Relaxed structures from a DFT study of a free-standing (110) film of 8 cation layers cut from polar orthorhombic (Pca21) Hf0.5Zr0.5O2; polar axis c, Hf and Zr in alternate planes, with 2 H2O taken up on each face per 37 Å² cell

They can include metastable forms, forms that only their symmetry keeps from distorting, and reference structures, such as a clean host or a free molecule. Many lattices were held, and may come from another functional. Learned potentials proposed many of the starting structures, and made any amorphous part.

A film (8 H, 8 Hf, 36 O and 8 Zr atoms), relaxed in r2SCAN+rVV10:
60
Lattice="5.0607 0 0 0 7.2744 0 0 0 31.9" pbc="T T F"
H 1.205 3.58 6.979
H 0.8 1.064 7.604
O 1.275 3.097 7.802
O 0.589 0.182 7.949
H 3.693 0.758 8.621
H 4.456 5.341 8.596
O 3.132 0.773 9.411
O 5.003 5.253 9.384
Zr 1.346 3.544 9.746
O 2.429 5.363 9.744
Hf 1.281 7.052 9.771
O 0.617 1.718 10.315
O 3.143 3.213 10.71
Hf 3.769 5.222 11.283
Zr 3.859 1.448 11.397
O 0.026 6.833 11.508
O 0.491 4.099 11.631
O 2.565 7.085 11.657
O 0.014 1.752 13.079
O 3.024 4.676 13.077
O 2.544 1.935 13.213
Zr 1.279 0.048 13.313
Hf 1.25 3.575 13.453
O 0.545 5.525 13.955
O 3.094 7.042 14.41
Hf 3.789 1.712 14.917
Zr 3.783 5.238 15.042
O 5.047 3.379 15.156
O 0.545 0.635 15.274
O 2.518 3.534 15.289
O 3.076 1.178 16.733
O 5.049 5.551 16.718
O 2.515 5.705 16.853
Zr 1.251 3.847 16.964
Hf 1.261 0.101 17.089
O 0.565 2.043 17.598
O 3.07 3.56 18.049
Hf 3.776 5.512 18.555
Zr 3.815 1.768 18.695
O 0.02 7.144 18.794
O 2.554 0.068 18.924
O 0.476 4.394 18.935
O 0.035 1.983 20.368
O 2.987 5.009 20.362
O 2.561 2.252 20.495
Zr 1.335 0.344 20.607
Hf 1.238 3.857 20.72
O 0.602 5.868 21.311
O 3.131 0.091 21.727
Hf 3.808 2.002 22.242
O 4.945 3.699 22.255
Zr 3.87 5.508 22.284
O 0.655 1.086 22.571
O 2.461 3.812 22.64
H 0.888 0.662 23.404
H 1.846 3.745 23.379
O 3.96 6.102 24.147
O 3.37 1.586 24.16
H 3.702 6.992 24.45
H 3.487 2.157 24.921

A film (8 H, 8 Hf, 36 O and 8 Zr atoms), relaxed in r2SCAN+rVV10:
60
Lattice="5.0607 0 0 0 7.2744 0 0 0 31.8" pbc="T T F"
H 0.929 6.901 6.985
H 1.162 2.064 7.454
O 0.809 0.196 7.746
O 1.424 2.952 7.756
H 3.396 1.123 8.5
H 4.354 5.311 8.527
O 3.163 0.698 9.332
O 4.971 5.242 9.264
Zr 1.322 3.548 9.619
O 2.396 5.358 9.648
Hf 1.257 7.055 9.662
O 0.58 1.692 10.174
O 3.112 3.19 10.594
Hf 3.749 5.2 11.185
Zr 3.846 1.439 11.296
O 0.011 6.805 11.407
O 0.437 4.046 11.542
O 2.547 7.075 11.537
O 0.004 1.713 12.98
O 2.985 4.663 12.969
O 2.531 1.913 13.109
Zr 1.265 0.013 13.209
Hf 1.226 3.544 13.348
O 0.517 5.496 13.85
O 3.074 7.014 14.306
Hf 3.771 1.682 14.815
Zr 3.762 5.209 14.939
O 5.026 3.351 15.05
O 0.525 0.603 15.171
O 2.499 3.508 15.186
O 3.055 1.151 16.629
O 5.028 5.52 16.614
O 2.495 5.678 16.749
Zr 1.232 3.818 16.862
Hf 1.24 0.072 16.985
O 0.542 2.015 17.493
O 3.048 3.532 17.948
Hf 3.756 5.485 18.452
Zr 3.794 1.74 18.592
O 0 7.117 18.69
O 2.533 0.041 18.821
O 0.456 4.367 18.831
O 0.014 1.957 20.264
O 2.968 4.983 20.259
O 2.539 2.225 20.392
Zr 1.315 0.318 20.504
Hf 1.218 3.832 20.616
O 0.581 5.841 21.206
O 3.11 0.064 21.625
Hf 3.787 1.976 22.138
O 4.925 3.673 22.152
Zr 3.851 5.483 22.182
O 0.633 1.059 22.468
O 2.44 3.789 22.537
H 0.865 0.634 23.3
H 1.822 3.72 23.273
O 3.955 6.079 24.045
O 3.346 1.559 24.054
H 3.695 6.968 24.347
H 3.462 2.13 24.815

A film (8 H, 8 Hf, 36 O and 8 Zr atoms), relaxed in r2SCAN+rVV10:
60
Lattice="5.0607 0 0 0 7.2744 0 0 0 32" pbc="T T F"
H 1.198 3.571 7.022
H 0.785 1.052 7.649
O 1.271 3.09 7.847
O 0.573 0.172 7.997
H 4.45 5.331 8.64
H 3.689 0.741 8.667
O 4.995 5.243 9.429
O 3.123 0.764 9.454
Zr 1.339 3.535 9.79
O 2.422 5.354 9.787
Hf 1.272 7.041 9.816
O 0.61 1.708 10.36
O 3.138 3.205 10.753
Hf 3.762 5.212 11.326
Zr 3.85 1.438 11.439
O 0.017 6.825 11.553
O 0.486 4.091 11.675
O 2.557 7.073 11.701
O 0.004 1.745 13.123
O 3.018 4.665 13.122
O 2.535 1.927 13.251
Zr 1.271 0.039 13.358
Hf 1.241 3.566 13.5
O 0.539 5.516 13.999
O 3.091 7.035 14.449
Hf 3.781 1.707 14.952
Zr 3.772 5.225 15.082
O 5.037 3.374 15.204
O 0.543 0.636 15.316
O 2.506 3.519 15.332
O 3.075 1.162 16.774
O 5.049 5.552 16.754
O 2.513 5.699 16.882
Zr 1.243 3.841 17.024
Hf 1.253 0.09 17.131
O 0.563 2.032 17.649
O 3.082 3.555 18.07
Hf 3.782 5.508 18.574
Zr 3.793 1.749 18.711
O 5.058 7.15 18.832
O 2.523 0.053 18.967
O 0.479 4.39 18.985
O 2.95 5.046 20.363
O 5.052 1.981 20.451
O 2.514 2.221 20.466
Zr 1.295 0.315 20.665
Hf 1.241 3.861 20.825
O 0.51 5.865 21.346
O 3.039 0.084 21.806
Hf 3.738 2.095 22.172
O 4.968 3.699 22.348
Zr 3.744 5.403 22.283
O 2.514 3.771 22.564
O 0.5 1.038 22.768
H 0.323 0.271 23.335
H 2.041 1.465 24.007
O 3.007 1.474 24.17
O 3.948 6.287 24.171
H 3.284 0.513 24.295
H 4.151 5.808 24.978
